Relaxed structures from a DFT study of these cases:
- an inhibitor layer of chlorotrimethylsilane (bound by SiMe3Cl → SiC3H9* + Cl*) on bare Cu(111)
- a full inhibitor layer of chlorotrimethylsilane (bound by SiMe3Cl → SiC3H9* + Cl*) on bare Cu(111)

They can include metastable forms and reference structures, such as a clean host or a free molecule. Learned potentials proposed many of the starting structures, and made any amorphous part.

A slab (C6Cl2Cu108H18Si2), relaxed in r2SCAN+rVV10 with the first 54 atoms held:
136
Lattice="13.0813 0 0 -6.5407 11.3288 0 0 0 22.5" pbc="T T F"
Cu 2.907 0 6
Cu 7.267 0 6
Cu 11.628 0 6
Cu 0.727 1.259 6
Cu 5.087 1.259 6
Cu 9.448 1.259 6
Cu -1.454 2.518 6
Cu 2.907 2.518 6
Cu 7.267 2.518 6
Cu 0.727 3.776 6
Cu 5.087 3.776 6
Cu 9.448 3.776 6
Cu -1.454 5.035 6
Cu 2.907 5.035 6
Cu 7.267 5.035 6
Cu -3.634 6.294 6
Cu 0.727 6.294 6
Cu 5.087 6.294 6
Cu -1.454 7.553 6
Cu 2.907 7.553 6
Cu 7.267 7.553 6
Cu -3.634 8.811 6
Cu 0.727 8.811 6
Cu 5.087 8.811 6
Cu -5.814 10.07 6
Cu -1.453 10.07 6
Cu 2.907 10.07 6
Cu 1.454 0 8.056
Cu 5.814 0 8.056
Cu 10.174 0 8.056
Cu -0.727 1.259 8.056
Cu 3.634 1.259 8.056
Cu 7.994 1.259 8.056
Cu 1.454 2.518 8.056
Cu 5.814 2.518 8.056
Cu 10.174 2.518 8.056
Cu -0.727 3.776 8.056
Cu 3.634 3.776 8.056
Cu 7.994 3.776 8.056
Cu -2.907 5.035 8.056
Cu 1.454 5.035 8.056
Cu 5.814 5.035 8.056
Cu -0.727 6.294 8.056
Cu 3.634 6.294 8.056
Cu 7.994 6.294 8.056
Cu -2.907 7.553 8.056
Cu 1.454 7.553 8.056
Cu 5.814 7.553 8.056
Cu -5.087 8.811 8.056
Cu -0.727 8.811 8.056
Cu 3.634 8.811 8.056
Cu -2.907 10.07 8.056
Cu 1.454 10.07 8.056
Cu 5.814 10.07 8.056
Cu 4.36 0.008 10.105
Cu 2.173 1.247 10.088
Cu 6.536 1.231 10.114
Cu 10.896 1.247 10.084
Cu -0.007 2.505 10.088
Cu 4.353 2.507 10.084
Cu 8.69 2.503 10.103
Cu -2.173 3.78 10.105
Cu 2.175 3.767 10.082
Cu 6.539 3.781 10.114
Cu -0.006 5.023 10.084
Cu 4.365 5.006 10.104
Cu 8.711 5.028 10.104
Cu -2.202 6.276 10.114
Cu 2.153 6.284 10.104
Cu 6.542 6.286 10.11
Cu 4.357 7.546 10.079
Cu 8.712 7.535 10.11
Cu 0.005 7.554 10.113
Cu -2.178 8.777 10.103
Cu 2.173 8.808 10.11
Cu 6.547 8.789 10.115
Cu -4.368 10.06 10.084
Cu -0.002 10.058 10.104
Cu 4.338 10.065 10.115
Cu 2.17 11.313 10.11
Cu 6.535 11.318 10.084
Cu 11.64 0 12.126
Cu 0.719 1.245 12.132
Cu 9.464 1.267 12.102
Cu 2.875 2.5 12.106
Cu 11.637 2.498 12.124
Cu 0.727 3.74 12.106
Cu 9.46 3.738 12.088
Cu 2.889 5.003 12.107
Cu 5.046 6.279 12.099
Cu 2.915 7.509 12.099
Cu -3.635 8.83 12.102
Cu 5.081 8.801 12.117
Cu -5.819 10.081 12.126
Cu -1.493 10.062 12.088
Cu -3.655 11.327 12.124
Cu 7.245 0.014 12.162
Cu 5.07 1.271 12.186
Cu 7.228 2.506 12.184
Cu 5.068 3.733 12.187
Cu -1.434 5.027 12.186
Cu 7.239 4.997 12.16
Cu -3.61 6.281 12.162
Cu 0.699 6.255 12.187
Cu -1.444 7.512 12.184
Cu 7.233 7.588 12.183
Cu 0.708 8.768 12.16
Cu 2.955 10.058 12.183
Cl 7.983 6.276 14.028
Cl 1.444 10.051 14.028
Si 5.804 2.499 14.346
Si -0.737 6.276 14.346
H 5.4 0.051 14.854
H 3.871 0.946 14.858
H 8.122 1.618 14.857
H 8.111 3.393 14.862
H -1.119 3.825 14.855
H 3.866 4.037 14.853
H -2.657 4.707 14.857
H 5.386 4.948 14.856
H 1.562 5.363 14.856
H 1.595 7.135 14.853
H -2.657 7.846 14.855
H -1.113 8.72 14.864
C 4.931 1.002 15.113
C 7.534 2.501 15.116
C 4.926 3.992 15.113
C -1.598 4.772 15.113
C 0.995 6.26 15.113
C -1.599 7.776 15.115
H 5.011 1.128 16.201
H 7.384 2.498 16.203
H 5.002 3.864 16.201
H -1.524 4.902 16.201
H 0.847 6.266 16.201
H -1.53 7.643 16.203
